Orthorhombic TaWRh4Ni2 from first principles

TaWRh4Ni2 was derived from TaRh2Ni (Amm2; itself a constructed crystal) by making a 1 + 1 superlattice of Ta and W (100) planes ({0001} on the underlying hexagonal axes).

How was it computed?
Structure relaxed by r2SCAN in our DFT code. Relaxed separately: the hybrid HSE06 (our DFT code) and the machine-learned potential PET-OMat-S.

Computing times, on virtual CPUs of a shared AMD EPYC server
Method | k-points | One run
r2SCAN (our DFT code) | 9×8×8 | 1.9 min on 1 CPU
r2SCAN (VASP) | 9×8×8 | not given
r2SCAN-L (VASP) | 9×8×8 | not given
r2SCAN (our DFT code, second run) | 9×8×8 | 92 s on 1 CPU
HSE06 (our DFT code) | 9×8×8 | 82 s on 12 CPUs
PET-OMat-S | n/a | under 1 s on 1 CPU
One run is the wall time to compute the 8-atom cell from scratch, at fixed geometry with those k-points, plus any analysis of its bands, orbitals and charges, which differs between methods.

The properties listed below are for a state with no moment on Ni. HSE06 tends to make a metal's bands too wide and its moments too large, so a GGA is often nearer to measurement. The density of states is a broadened average over interpolated bands, and can be 20% or more from the value at the Fermi level itself.

Where are the atoms?
The crystal is orthorhombic (Amm2). Its primitive cell in fractional coordinates:
a, b, c = 4.291, 5.382, 5.382 Å; α, β, γ = 119.65°, 90°, 90°
Ni 0 0.0056 0.5024
Ni 0 0.4976 0.9944
Rh 0 0.4989 0.5011
Rh 0.5 0.1671 0.8329
Rh 0.5 0.1622 0.3376
Rh 0.5 0.6624 0.8378
W 0 0 0
Ta 0.5 0.6693 0.3307

What does the calculation predict?
Property | r2SCAN | HSE06 | PET-OMat-S
Formation energy (eV/atom) | −0.361 | −0.415 | −0.371
Volume per atom (Å³) | 13.50 | 13.34 | 13.82
Bulk modulus (GPa) | n/a | n/a | 254
Density of states within 0.4 eV of E_F (states/eV per atom) | 0.62 | 0.44 | n/a

It has no band gap in r2SCAN, and the states at the Fermi level are mainly Rh d and Ni d. It has none in HSE06 either.

What is known of its stability?
At 0 K, PBEsol in our DFT code finds no imaginary vibration at the zone centre.